Relaxed point defects in OsCa4Mg3Zn8C16O48 (R-3)

Each is one defect in a periodic cell, named by the atoms that it adds and removes. Nearby atoms may have rearranged, and its site needn't be the most stable one. Unless it was free, the lattice is the bulk crystal's, which may come from another functional.

O in place of one Ca atom (C16Ca3Mg3O49OsZn8, charge -4), loosely relaxed in r2SCAN:
80
Lattice="-4.7327 -8.1972 0 -9.4654 0 0 -4.7327 -2.7324 -10.3088" pbc="T T T"
O -16.037 -8.455 -9.362
O -13.494 -6.56 -9.398
O -13.132 -9.727 -9.317
O -10.733 -5.533 -9.346
C -9.454 -5.519 -9.267
O -8.812 -4.399 -9.264
C -11.878 -9.668 -9.215
C -16.604 -9.57 -9.211
O -11.274 -8.524 -9.174
O -8.803 -6.632 -9.248
C -14.18 -5.516 -9.249
O -13.572 -4.359 -9.171
O -8.444 -9.609 -9.129
O -15.468 -5.574 -9.14
O -6.46 -2.583 -9.119
O -11.175 -2.46 -9.103
Zn -9.568 -8.222 -7.956
Zn -11.875 -4.177 -8.024
Zn -7.136 -4.211 -7.896
Zn -14.286 -8.163 -7.793
O -10.746 -6.975 -6.959
O -10.251 -4.371 -6.966
O -12.592 -5.672 -6.91
O -7.758 -5.75 -6.844
O -10.115 -9.862 -6.681
O -8.075 -7.969 -6.688
O -12.933 -2.815 -6.652
C -4.752 -2.796 -6.669
O -5.426 -3.901 -6.644
O -8.043 -2.9 -6.601
C -11.88 -6.681 -6.494
C -7.41 -6.877 -6.404
O -10.308 -3.096 -6.324
C -9.151 -2.507 -6.156
O -12.433 -7.355 -5.554
O -6.394 -7.063 -5.648
O -14.028 -9.645 -5.495
Ca -16.396 -9.421 -5.249
Ca -14.123 -5.679 -5.166
Ca -11.758 -9.449 -5.082
O -4.123 -1.157 -3.854
O -3.637 -4.001 -3.839
O -6.33 -3.017 -3.781
C -9.383 -8.171 -3.682
O -8.672 -7.13 -3.661
O -11.243 -5.224 -3.691
C -11.804 -4.09 -3.726
C -7.068 -4.092 -3.693
O -8.331 -4.003 -3.687
O -11.128 -2.988 -3.674
O -10.669 -8.11 -3.58
O -6.459 -5.226 -3.644
O -5.958 -8.285 -3.348
C -14.141 -8.224 -3.262
O -13.567 -7.073 -3.297
O -8.7 -1.089 -3.203
Zn -4.689 -2.735 -2.602
Zn -11.752 -6.782 -2.509
Zn -7.073 -6.813 -2.524
Zn -9.454 -2.818 -2.514
O -7.777 -8.526 -1.257
O -10.06 -6.627 -1.277
C -9.449 -5.495 -1.295
O -8.162 -5.456 -1.293
O -12.916 -5.43 -1.259
O -10.133 -4.4 -1.308
O -5.397 -4.33 -1.327
O -3.021 -2.571 -1.327
O -5.738 -1.373 -1.323
C -4.733 -5.436 -1.247
O -7.661 -2.521 -1.241
C -7.033 -1.403 -1.219
C -2.397 -1.435 -1.242
O -12.365 -8.466 -1.06
O -5.419 -6.527 -1.124
O -10.579 -1.486 -1.114
Mg -7.066 -4.158 -0.095
Mg -11.836 -4.105 -0.078
Mg -4.769 -0.063 -0.06
Os -0.021 -0.015 -0.037

O in place of one Mg atom (C16Ca4Mg2O49OsZn8, charge -2), loosely relaxed in r2SCAN:
80
Lattice="-4.7327 -8.1972 0 -9.4654 0 0 -4.7327 -2.7324 -10.3088" pbc="T T T"
Mg -7.084 -6.825 -10.261
Mg -11.823 -6.859 -10.194
Os -4.8 -2.756 -10.185
O -10.743 -5.462 -9.158
O -8.418 -9.504 -9.135
O -11.224 -8.453 -9.087
O -15.923 -8.447 -9.117
O -8.812 -6.607 -9.139
O -6.55 -2.503 -9.064
C -16.575 -9.572 -9.019
C -11.911 -9.559 -8.972
O -13.53 -6.601 -8.951
C -14.217 -5.512 -8.983
C -9.442 -5.463 -9.035
O -6.041 -5.543 -8.966
O -13.586 -4.383 -9.035
O -13.15 -9.558 -8.78
O -8.827 -4.39 -8.829
O -11.235 -2.455 -8.824
Zn -9.497 -8.201 -7.964
Zn -11.747 -4.089 -7.851
Zn -14.253 -8.255 -7.818
Zn -7.129 -4.084 -7.82
O -10.56 -6.858 -6.806
O -10.043 -9.789 -6.712
O -7.842 -7.925 -6.736
C -11.834 -6.782 -6.665
O -12.408 -5.625 -6.684
C -7.11 -6.873 -6.618
C -4.728 -2.744 -6.618
O -15.292 -7.02 -6.52
O -7.632 -5.71 -6.517
O -5.456 -3.812 -6.545
O -12.918 -2.821 -6.524
O -14.688 -9.781 -6.376
O -12.555 -7.825 -6.444
O -10.193 -3.809 -6.435
O -8.157 -2.899 -6.419
C -9.441 -2.769 -6.437
Ca -7.123 -9.429 -5.096
Ca -14.13 -5.554 -5.091
Ca -9.496 -5.644 -5.057
Ca -6.976 -1.389 -5.116
O -10.549 -7.743 -4.241
O -11.492 -5.143 -4.077
C -9.394 -8.239 -3.985
O -8.35 -7.479 -4.019
O -4.497 -1.319 -3.924
C -11.952 -4.004 -3.796
O -5.805 -8.109 -3.655
O -6.606 -5.34 -3.663
O -3.773 -3.879 -3.726
C -7.165 -4.169 -3.626
O -8.453 -4.072 -3.629
O -6.443 -3.12 -3.643
O -11.2 -2.956 -3.638
C -14.01 -8.224 -3.528
O -13.273 -7.162 -3.513
O -8.709 -1.191 -3.488
Zn -9.543 -2.732 -2.422
Zn -4.7 -2.747 -2.39
Zn -11.662 -6.928 -2.327
Zn -7.125 -6.833 -2.343
O -9.857 -6.074 -2.261
O -10.263 -8.189 -1.607
O -7.666 -8.5 -1.467
C -9.36 -5.253 -1.454
O -5.972 -1.368 -1.469
O -5.353 -6.572 -1.151
C -4.684 -5.463 -1.212
O -12.856 -5.446 -1.244
O -5.366 -4.363 -1.236
O -3.04 -2.509 -1.176
C -7.267 -1.431 -1.152
C -2.367 -1.394 -1.246
O -8.12 -5.388 -1.11
O -10.055 -4.224 -1.061
O -7.771 -2.594 -1.101
O -10.534 -1.484 -1.077
O -7.847 -0.327 -0.988

O in place of one Zn atom (C16Ca4Mg3O49OsZn7, charge -2, atomic moments summing to 1.8 μB), loosely relaxed in r2SCAN:
80
Lattice="-4.7327 -8.1972 0 -9.4654 0 0 -4.7327 -2.7324 -10.3088" pbc="T T T"
Mg -11.82 -6.882 -10.284
Mg -7.07 -6.769 -10.304
Os -14.089 -2.797 -10.235
O -13.059 -9.61 -9.099
C -11.777 -9.575 -9.088
O -11.152 -8.456 -9.053
O -10.697 -5.516 -9.055
O -8.777 -4.361 -9.082
O -11.117 -2.461 -9.078
O -6.385 -2.508 -9.102
C -16.48 -9.541 -9.027
O -8.319 -9.532 -8.994
O -15.871 -8.414 -9.018
O -13.449 -6.59 -8.969
O -8.732 -6.587 -8.999
C -14.127 -5.501 -8.984
C -9.412 -5.481 -9.043
O -5.941 -5.501 -9
O -13.467 -4.369 -8.953
Zn -14.143 -8.215 -7.828
Zn -9.42 -8.16 -7.758
Zn -7.058 -4.157 -7.842
Zn -11.802 -4.102 -7.747
O -10.035 -3.862 -6.877
C -9.392 -2.759 -6.811
O -8.106 -2.785 -6.782
O -14.74 -9.831 -6.736
O -10.075 -9.759 -6.671
O -15.237 -6.922 -6.657
O -7.768 -7.904 -6.566
O -10.529 -6.892 -6.556
C -7.056 -6.84 -6.594
O -12.917 -2.756 -6.637
C -4.729 -2.693 -6.624
O -12.525 -7.895 -6.543
C -11.815 -6.824 -6.529
O -7.603 -5.671 -6.503
O -5.443 -3.775 -6.528
O -12.382 -5.663 -6.439
Ca -9.541 -5.304 -5.058
Ca -7.18 -1.493 -5.059
Ca -4.899 -5.487 -5.01
Ca -11.644 -1.353 -5.015
O -11.128 -3.54 -4.612
O -13.913 -9.146 -4.095
O -8.262 -3.667 -4.118
O -6.017 -7.575 -3.984
O -4.339 -1.16 -4.038
C -11.814 -4.293 -3.866
C -9.572 -8.208 -3.834
C -14.243 -7.962 -3.83
O -8.828 -7.144 -3.774
O -10.857 -8.081 -3.738
O -3.617 -4.088 -3.658
C -7.107 -3.958 -3.703
O -6.253 -2.985 -3.559
O -13.399 -7.026 -3.529
O -6.693 -5.166 -3.544
O -11.224 -5.348 -3.416
O -2.094 -1.614 -2.805
Zn -7.251 -6.875 -2.466
Zn -4.713 -2.922 -2.369
Zn -11.765 -6.902 -2.31
C -2.703 -1.466 -1.748
O -7.809 -8.479 -1.3
O -5.705 -1.326 -1.256
O -10.038 -6.674 -1.154
O -8.157 -5.469 -1.182
O -12.39 -8.48 -1.085
O -5.34 -6.691 -1.082
C -4.7 -5.552 -1.092
O -12.892 -5.51 -1.053
C -9.466 -5.5 -1.104
O -5.402 -4.475 -1.13
O -3.174 -2.536 -1.114
C -6.985 -1.432 -1.114
O -10.125 -4.444 -0.972
O -7.569 -2.526 -1.008
O -10.122 -1.335 -0.878
Mg -4.654 -0.053 -0.011

O in place of one Zn atom (C16Ca4Mg3O49OsZn7, charge -4), loosely relaxed in r2SCAN:
80
Lattice="-4.7327 -8.1972 0 -9.4654 0 0 -4.7327 -2.7324 -10.3088" pbc="T T T"
Mg -7.102 -6.857 -10.251
Mg -14.174 -10.912 -10.245
Mg -11.855 -6.817 -10.244
Os -4.732 -2.735 -10.231
O -8.327 -9.489 -9.19
O -13.524 -4.442 -9.195
O -6.554 -2.46 -9.194
C -16.505 -9.533 -9.058
C -11.889 -9.519 -9.053
C -14.208 -5.532 -9.058
O -13.177 -9.537 -8.989
O -15.878 -8.408 -8.992
O -11.24 -8.407 -9.016
O -13.545 -6.638 -8.984
O -8.797 -6.566 -9.041
O -10.756 -5.5 -9.031
C -9.468 -5.467 -9.047
O -6.029 -5.528 -9.032
O -8.855 -4.334 -9.041
O -11.131 -2.454 -9.028
Zn -9.445 -8.141 -7.802
Zn -11.802 -4.148 -7.826
Zn -7.17 -4.109 -7.816
Zn -14.193 -8.184 -7.612
O -10.11 -9.822 -6.967
O -5.386 -3.85 -6.983
O -12.921 -2.747 -6.973
C -4.74 -2.741 -6.976
O -7.685 -7.973 -6.769
O -12.514 -5.765 -6.772
O -8.202 -2.662 -6.779
O -7.742 -5.752 -6.664
C -11.874 -6.856 -6.613
C -7.066 -6.867 -6.64
O -10.568 -6.839 -6.59
O -10.113 -3.796 -6.632
C -9.468 -2.661 -6.636
O -14.861 -9.77 -6.472
O -12.483 -7.974 -6.459
O -15.259 -6.824 -6.471
Ca -9.447 -5.414 -5.154
Ca -4.828 -4.906 -4.94
O -12.077 -4.212 -4.851
O -7.086 -3.901 -4.9
Ca -2.832 -1.774 -4.926
Ca -6.542 -1.616 -4.913
O -9.247 -8.423 -4.84
O -4.751 -2.776 -4.366
C -9.609 -7.805 -3.803
C -7.361 -4.434 -3.784
C -11.408 -4.173 -3.779
C -14.2 -8.196 -3.641
O -6.032 -8.202 -3.635
O -13.556 -7.068 -3.642
O -8.811 -1.12 -3.637
O -10.794 -8.041 -3.35
O -8.839 -6.882 -3.332
O -11.002 -5.279 -3.269
O -6.541 -5.307 -3.312
O -8.511 -4.186 -3.263
O -11.036 -3.016 -3.342
Zn -7.082 -6.918 -2.271
Zn -11.921 -6.804 -2.274
Zn -9.397 -2.656 -2.261
O -7.8 -8.512 -1.208
O -3.478 -5.386 -1.203
O -7.656 -2.486 -1.192
O -12.481 -8.434 -1.123
O -5.382 -6.585 -1.118
C -4.78 -5.416 -1.101
O -10.538 -1.359 -1.121
C -2.385 -1.427 -1.11
C -7.034 -1.342 -1.102
O -10.115 -6.57 -0.98
C -9.462 -5.463 -0.986
O -8.175 -5.481 -0.972
O -5.443 -4.367 -0.985
O -10.09 -4.341 -0.965
O -2.956 -2.529 -1.004
O -5.794 -1.286 -0.996

O in place of one Zn atom (C16Ca4Mg3O49OsZn7, charge -3, atomic moments summing to 0.9 μB), loosely relaxed in r2SCAN:
80
Lattice="-4.7327 -8.1972 0 -9.4654 0 0 -4.7327 -2.7324 -10.3088" pbc="T T T"
Os -14.212 -2.799 -10.273
C -16.533 -9.588 -9.073
O -13.099 -9.601 -9.073
C -11.817 -9.557 -9.063
O -8.377 -9.576 -9.074
O -11.188 -8.438 -9.06
O -10.724 -5.528 -9.065
O -8.807 -4.369 -9.077
O -11.161 -2.504 -9.13
O -15.931 -8.457 -9.031
O -13.47 -6.615 -8.977
O -8.757 -6.592 -8.978
C -14.174 -5.538 -8.979
C -9.438 -5.489 -9.04
O -13.538 -4.4 -9.01
O -6.427 -2.485 -9.04
O -5.985 -5.572 -8.916
Zn -7.075 -4.16 -7.862
Zn -14.178 -8.233 -7.846
Zn -9.429 -8.169 -7.795
Zn -11.835 -4.111 -7.818
O -10.069 -3.881 -6.895
O -14.776 -9.851 -6.757
C -9.428 -2.777 -6.816
O -8.139 -2.811 -6.758
O -10.059 -9.744 -6.67
O -15.231 -6.952 -6.652
O -12.918 -2.767 -6.66
O -7.774 -7.916 -6.573
C -7.049 -6.862 -6.589
C -4.727 -2.687 -6.632
O -12.514 -7.911 -6.548
O -10.528 -6.886 -6.546
C -11.817 -6.831 -6.535
O -12.399 -5.674 -6.47
O -7.581 -5.686 -6.481
O -5.459 -3.755 -6.519
Ca -9.478 -5.281 -5.051
Ca -4.895 -5.468 -5.008
Ca -7.138 -1.532 -5.048
Ca -11.62 -1.352 -4.935
O -11.05 -3.532 -4.59
O -13.868 -9.124 -4.154
O -8.175 -3.646 -4.079
O -5.965 -7.54 -4.044
O -4.34 -1.165 -4.033
C -14.2 -7.941 -3.888
C -11.761 -4.291 -3.874
C -9.561 -8.201 -3.832
O -8.804 -7.15 -3.793
O -10.842 -8.074 -3.725
O -3.563 -4.079 -3.691
O -13.351 -7.011 -3.582
C -7.024 -3.956 -3.646
O -6.653 -5.177 -3.489
O -6.156 -3 -3.511
O -11.189 -5.36 -3.431
O -2.029 -1.522 -2.787
Zn -7.205 -6.936 -2.422
Zn -4.486 -2.72 -2.406
Zn -11.786 -6.889 -2.284
C -2.279 -1.411 -1.521
O -7.718 -8.402 -1.214
O -10.046 -6.685 -1.163
O -8.181 -5.457 -1.179
O -5.773 -1.284 -1.241
O -7.781 -0.312 -1.157
O -5.388 -6.635 -1.132
O -12.902 -5.503 -1.075
C -9.483 -5.504 -1.103
C -4.719 -5.512 -1.111
O -5.377 -4.415 -1.112
O -3.081 -2.513 -1.074
C -7.052 -1.43 -1.133
O -10.155 -4.458 -0.962
O -7.618 -2.534 -1.019
O -10.517 -1.469 -0.782
Mg -4.607 -0.077 -0.072
Mg -7.098 -4.145 -0.011
Mg -2.365 -4.026 -0.009

O in place of one Os atom (C16Ca4Mg3O49Zn8, charge -2), loosely relaxed in r2SCAN:
80
Lattice="-4.7327 -8.1972 0 -9.4654 0 0 -4.7327 -2.7324 -10.3088" pbc="T T T"
Mg -11.799 -6.818 -10.257
Mg -16.549 -6.872 -10.191
Mg -9.565 -2.745 -10.169
O -11.199 -8.48 -9.155
O -13.155 -9.585 -9.107
O -15.922 -8.462 -9.086
O -13.518 -6.614 -9.128
O -5.992 -5.483 -9.143
C -16.604 -9.574 -8.968
C -11.849 -9.605 -9.014
O -8.783 -6.584 -8.971
C -14.156 -5.475 -9.018
O -10.758 -5.534 -8.964
C -9.465 -5.489 -8.971
O -8.868 -4.348 -8.984
O -11.211 -2.502 -9.038
O -8.379 -9.575 -8.795
O -13.551 -4.397 -8.804
O -6.486 -2.472 -8.795
Zn -14.187 -8.207 -7.958
Zn -9.508 -8.266 -7.86
Zn -11.855 -4.094 -7.806
Zn -7.003 -4.106 -7.84
O -15.266 -6.875 -6.797
O -14.736 -9.785 -6.671
O -12.527 -7.939 -6.748
C -7.078 -6.808 -6.675
O -7.654 -5.652 -6.688
O -10.522 -7.004 -6.554
C -11.809 -6.876 -6.626
C -9.446 -2.75 -6.566
O -7.795 -7.857 -6.478
O -12.349 -5.723 -6.501
O -10.197 -3.801 -6.49
O -8.174 -2.857 -6.464
O -9.949 -9.771 -6.403
O -5.45 -3.799 -6.426
O -12.88 -2.888 -6.425
C -4.699 -2.759 -6.445
Ca -11.847 -9.428 -5.101
Ca -9.371 -5.547 -5.088
Ca -11.694 -1.389 -5.117
Ca -14.226 -5.639 -5.048
O -5.802 -7.748 -4.215
O -6.786 -5.121 -4.11
C -14.107 -8.232 -3.967
O -13.065 -7.468 -4.031
O -9.2 -1.308 -3.859
C -7.235 -3.989 -3.782
O -10.526 -8.073 -3.711
O -11.322 -5.311 -3.654
O -8.518 -3.872 -3.667
C -9.271 -8.221 -3.573
O -8.51 -7.177 -3.55
C -11.891 -4.145 -3.601
O -3.714 -4.057 -3.625
O -11.178 -3.089 -3.577
O -6.477 -2.944 -3.621
O -4 -1.2 -3.529
Zn -11.836 -6.823 -2.359
Zn -4.822 -2.716 -2.414
Zn -6.955 -6.927 -2.286
O -5.136 -6.056 -2.294
Zn -9.435 -2.724 -2.327
O -12.403 -8.478 -1.496
O -5.58 -8.155 -1.519
C -4.631 -5.243 -1.477
O -1.279 -1.333 -1.376
O -8.115 -5.435 -1.254
C -7.071 -1.357 -1.257
O -10.031 -6.61 -1.206
C -9.411 -5.48 -1.222
O -10.097 -4.382 -1.199
O -12.858 -5.385 -1.124
O -5.319 -4.212 -1.067
O -3.044 -2.601 -1.09
O -7.74 -2.473 -1.14
O -5.773 -1.397 -1.126
C -2.588 -1.419 -1.129
O -3.244 -0.36 -1.017

O in place of one C atom (C15Ca4Mg3O49OsZn8, charge +2, atomic moments summing to 1.8 μB), loosely relaxed in r2SCAN:
80
Lattice="-4.7327 -8.1972 0 -9.4654 0 0 -4.7327 -2.7324 -10.3088" pbc="T T T"
Mg -11.839 -6.837 -10.29
Mg -7.113 -6.801 -10.243
O -8.438 -9.684 -9.194
C -16.558 -9.631 -9.153
O -11.175 -8.457 -9.161
O -13.627 -4.334 -9.181
O -13.112 -9.594 -9.078
C -11.835 -9.551 -9.118
O -16.024 -8.482 -9.117
O -13.539 -6.559 -9.07
C -14.247 -5.498 -9.087
O -10.77 -5.496 -9.098
C -9.477 -5.477 -9.072
O -8.846 -4.349 -9.102
O -11.172 -2.522 -9.112
O -6.462 -2.513 -9.132
O -8.808 -6.583 -9.033
O -6.055 -5.524 -9.031
Zn -14.195 -8.194 -7.841
Zn -9.504 -8.148 -7.817
Zn -11.799 -4.132 -7.828
Zn -7.147 -4.144 -7.811
O -10.044 -9.766 -6.685
O -5.456 -3.797 -6.664
O -12.921 -2.807 -6.735
C -9.459 -2.727 -6.654
C -4.742 -2.728 -6.711
O -14.723 -9.753 -6.64
O -12.57 -7.875 -6.627
O -7.848 -7.907 -6.633
O -15.285 -6.98 -6.608
O -10.566 -6.906 -6.604
C -7.102 -6.859 -6.621
C -11.849 -6.811 -6.641
O -7.631 -5.685 -6.552
O -12.41 -5.65 -6.631
O -10.209 -3.772 -6.62
O -8.179 -2.856 -6.625
Ca -11.854 -9.564 -5.171
Ca -9.476 -5.418 -5.161
Ca -11.818 -1.397 -5.197
Ca -4.751 -5.466 -5.14
O -3.625 -3.881 -3.79
O -4.18 -1.106 -3.755
O -10.76 -8.061 -3.722
C -9.479 -8.148 -3.706
O -6.017 -8.125 -3.679
O -8.757 -7.086 -3.696
O -11.312 -5.23 -3.724
C -11.818 -4.046 -3.706
O -8.354 -4.002 -3.677
O -11.046 -3.016 -3.678
O -6.349 -3.034 -3.719
C -14.197 -8.209 -3.616
O -13.479 -7.138 -3.627
O -6.507 -5.254 -3.595
C -7.072 -4.097 -3.641
O -8.891 -1.167 -3.598
Zn -4.72 -2.598 -2.555
Zn -11.782 -6.798 -2.505
Zn -7.151 -6.848 -2.505
Zn -9.442 -2.796 -2.444
O -4.621 -5.17 -1.694
O -5.837 -1.289 -1.255
O -7.762 -8.505 -1.207
O -10.083 -6.605 -1.213
C -9.455 -5.473 -1.203
O -8.159 -5.456 -1.202
O -12.825 -5.358 -1.235
O -10.123 -4.367 -1.18
O -5.239 -4.077 -1.189
O -7.728 -2.494 -1.186
O -2.981 -2.539 -1.24
C -7.111 -1.376 -1.198
C -2.398 -1.412 -1.158
O -12.507 -8.428 -1.137
O -5.519 -7.115 -1.147
O -10.537 -1.451 -1.027
Os -4.781 -8.2 -0.026
Mg -4.724 -0.01 -0.001

O in place of one C atom (C15Ca4Mg3O49OsZn8, charge -2), loosely relaxed in r2SCAN:
80
Lattice="-4.7327 -8.1972 0 -9.4654 0 0 -4.7327 -2.7324 -10.3088" pbc="T T T"
Os -9.446 -10.889 -10.247
O -13.168 -9.575 -9.074
C -11.883 -9.537 -9.083
O -8.352 -9.533 -9.066
O -15.885 -8.433 -9.076
O -11.263 -8.402 -9.065
O -8.798 -6.579 -9.122
O -10.762 -5.507 -9.054
C -9.468 -5.478 -9.092
O -5.994 -5.485 -9.067
O -8.857 -4.344 -9.111
O -6.493 -2.454 -9.105
C -16.522 -9.552 -9.036
O -13.538 -4.322 -9.015
O -11.149 -2.473 -8.966
C -14.171 -5.453 -8.938
O -13.477 -6.501 -8.734
Zn -14.182 -8.216 -7.858
Zn -9.525 -8.202 -7.898
Zn -7.066 -4.114 -7.949
Zn -11.858 -4.117 -7.786
O -7.689 -5.69 -6.76
O -8.173 -2.876 -6.763
O -7.844 -7.914 -6.739
O -15.314 -6.945 -6.651
O -10.561 -6.911 -6.656
C -7.125 -6.846 -6.738
C -9.45 -2.765 -6.656
O -10.07 -9.779 -6.608
O -10.19 -3.81 -6.607
O -5.449 -3.813 -6.565
O -12.92 -2.787 -6.561
C -4.742 -2.731 -6.596
O -14.688 -9.78 -6.519
O -12.581 -7.864 -6.453
C -11.837 -6.81 -6.529
O -12.371 -5.641 -6.427
Ca -7.069 -9.408 -5.09
Ca -9.373 -5.504 -5.149
Ca -7.241 -1.521 -5.13
Ca -4.834 -5.592 -4.99
O -8.607 -7.426 -4.055
O -10.716 -8.164 -4.04
O -15.226 -7.881 -3.962
O -6.912 -5.272 -4.003
O -8.44 -3.663 -4.015
C -9.486 -8.399 -3.925
C -7.204 -4.047 -3.864
O -11.16 -5.194 -3.736
C -11.785 -4.074 -3.711
O -3.609 -4.054 -3.704
O -6.314 -3.132 -3.702
O -11.127 -2.958 -3.726
O -4.25 -1.371 -3.745
C -14.026 -8.071 -3.594
O -13.255 -7.039 -3.463
O -8.8 -1.06 -3.469
Zn -4.713 -2.82 -2.398
Zn -9.454 -2.696 -2.428
Zn -11.642 -6.77 -2.31
Zn -8.299 -6.837 -2.173
O -10.039 -7.053 -1.45
O -7.94 -5.107 -1.51
C -4.659 -5.462 -1.155
O -12.826 -5.418 -1.158
O -5.326 -4.341 -1.227
O -10.108 -4.142 -1.243
O -2.938 -2.535 -1.236
O -5.807 -1.5 -1.192
C -2.368 -1.374 -1.19
O -10.547 -1.31 -1.192
O -5.325 -6.538 -1.057
O -7.779 -2.524 -1.14
C -7.095 -1.434 -1.132
O -3.09 -0.318 -1.118
O -7.674 -0.292 -1.012
O -9.026 -4.829 -0.585
Mg -11.752 -4.112 -0.018
Mg -7.04 -4.078 -0.031
Mg -4.857 -0.044 -0.02

O in place of one C atom (C15Ca4Mg3O49OsZn8, charge -4), loosely relaxed in r2SCAN:
80
Lattice="-4.7327 -8.1972 0 -9.4654 0 0 -4.7327 -2.7324 -10.3088" pbc="T T T"
Os -4.78 -2.813 -10.106
O -12.98 -9.632 -9.306
C -11.595 -9.541 -9.336
O -8.8 -6.597 -9.245
O -8.807 -4.35 -9.167
O -13.412 -6.709 -9.091
O -15.356 -5.591 -9.076
C -14.079 -5.604 -9.091
C -9.421 -5.48 -9.15
O -13.378 -4.505 -9.127
O -11.099 -2.491 -9.1
C -16.508 -9.586 -9.026
O -8.334 -9.609 -9.004
O -10.717 -5.513 -9.047
O -15.893 -8.454 -8.923
O -6.303 -2.5 -8.757
O -11.239 -8.352 -8.713
Zn -13.988 -8.391 -8.054
Zn -9.483 -8.239 -7.922
Zn -11.754 -4.135 -7.865
Zn -6.961 -4.069 -7.84
O -7.768 -5.693 -7.058
C -7.203 -6.798 -6.734
O -14.745 -9.78 -6.603
O -8.009 -7.825 -6.589
O -12.451 -5.646 -6.609
O -10.095 -3.819 -6.606
O -5.26 -3.845 -6.615
O -12.744 -2.813 -6.642
C -4.574 -2.768 -6.576
C -9.409 -2.726 -6.578
O -12.786 -7.842 -6.517
O -15.439 -6.933 -6.473
C -11.98 -6.829 -6.51
O -8.129 -2.774 -6.501
O -9.855 -9.812 -6.412
O -10.724 -7.051 -6.309
Ca -9.341 -5.528 -5.155
Ca -7.116 -9.404 -5.109
Ca -11.716 -9.324 -5.107
Ca -4.87 -5.456 -4.857
O -7.084 -4.995 -4.783
C -7.34 -3.97 -4.066
O -11.275 -5.092 -3.969
O -13.286 -7.251 -3.854
O -3.614 -3.784 -3.926
O -6.494 -3.012 -3.921
C -11.799 -3.941 -3.83
C -14.1 -8.218 -3.671
O -11.08 -2.876 -3.669
O -4.268 -1.161 -3.662
C -9.435 -8.145 -3.55
O -5.913 -8.01 -3.606
O -8.61 -7.168 -3.632
O -8.549 -3.902 -3.624
O -8.898 -1.218 -3.65
O -10.707 -7.946 -3.476
O -5.728 -5.32 -2.615
Zn -4.751 -2.834 -2.459
Zn -11.872 -6.711 -2.28
Zn -9.442 -2.721 -2.291
Zn -6.892 -6.792 -2.111
O -5.621 -4.282 -1.575
O -8.131 -5.322 -1.278
O -3.004 -2.594 -1.255
O -3.096 -0.374 -1.288
O -12.654 -5.524 -1.21
C -9.399 -5.425 -1.197
O -10.099 -4.337 -1.171
O -7.704 -2.536 -1.155
C -2.416 -1.457 -1.206
C -7.104 -1.399 -1.153
O -5.808 -1.349 -1.173
O -9.946 -6.581 -1.15
O -10.589 -1.429 -1.073
O -7.774 -0.3 -1.127
O -6.194 -6.756 -0.27
Mg -11.874 -4.263 -0.119
Mg -9.417 -8.194 -0.033
Mg -6.896 -4.257 -0.038

O in place of one C atom (C15Ca4Mg3O49OsZn8, charge +1, atomic moments summing to 1 μB), loosely relaxed in r2SCAN:
80
Lattice="-4.7327 -8.1972 0 -9.4654 0 0 -4.7327 -2.7324 -10.3088" pbc="T T T"
Mg -7.129 -6.831 -10.284
Mg -9.472 -2.739 -10.305
C -16.568 -9.592 -9.116
O -13.128 -9.601 -9.064
C -11.848 -9.56 -9.087
O -8.425 -9.615 -9.138
O -15.987 -8.454 -9.072
O -11.199 -8.46 -9.108
O -13.519 -6.555 -9.087
C -14.221 -5.486 -9.103
O -10.756 -5.503 -9.094
C -9.463 -5.474 -9.068
O -6.035 -5.517 -9.069
O -13.597 -4.326 -9.149
O -8.844 -4.34 -9.095
O -11.177 -2.49 -9.104
O -6.467 -2.513 -9.103
O -8.79 -6.574 -9.024
Zn -14.204 -8.189 -7.857
Zn -9.48 -8.169 -7.854
Zn -11.806 -4.126 -7.866
Zn -7.136 -4.138 -7.837
O -10.027 -9.769 -6.659
O -5.457 -3.8 -6.668
O -12.916 -2.825 -6.72
C -4.736 -2.735 -6.702
O -14.734 -9.759 -6.612
O -12.577 -7.882 -6.631
O -7.847 -7.89 -6.606
O -15.282 -6.961 -6.612
O -10.562 -6.937 -6.606
C -11.844 -6.825 -6.649
C -7.098 -6.844 -6.622
O -12.392 -5.659 -6.643
O -7.629 -5.67 -6.574
O -10.208 -3.782 -6.62
O -8.181 -2.855 -6.612
C -9.463 -2.731 -6.639
Ca -9.469 -5.452 -5.154
Ca -2.395 -1.397 -5.164
Ca -11.838 -9.547 -5.148
Ca -4.73 -5.46 -5.135
O -3.614 -3.846 -3.853
O -11.325 -5.226 -3.773
O -6.358 -3.061 -3.758
C -9.49 -8.15 -3.663
O -6.016 -8.13 -3.693
O -10.771 -8.037 -3.681
O -13.473 -7.155 -3.67
O -8.744 -7.104 -3.667
O -6.541 -5.28 -3.658
C -7.092 -4.116 -3.675
C -11.813 -4.034 -3.739
O -8.374 -4.008 -3.683
O -11.03 -3.013 -3.688
O -4.218 -1.122 -3.714
C -14.196 -8.22 -3.638
O -8.893 -1.179 -3.609
Zn -7.114 -6.852 -2.464
Zn -11.809 -6.749 -2.476
Zn -4.75 -2.665 -2.513
Zn -9.444 -2.792 -2.431
O -4.62 -5.238 -1.76
O -7.796 -8.508 -1.203
O -10.071 -6.597 -1.193
C -9.442 -5.468 -1.196
O -12.796 -5.42 -1.241
O -8.148 -5.448 -1.198
O -10.113 -4.363 -1.186
O -5.26 -4.129 -1.203
O -7.728 -2.488 -1.19
O -2.985 -2.54 -1.244
C -7.117 -1.365 -1.193
C -2.409 -1.406 -1.18
O -5.842 -1.287 -1.236
O -12.516 -8.424 -1.143
O -5.572 -7.02 -1.099
O -10.553 -1.411 -1.108
Os -4.786 -8.191 -0.039
Mg -7.047 -4.123 -0.013
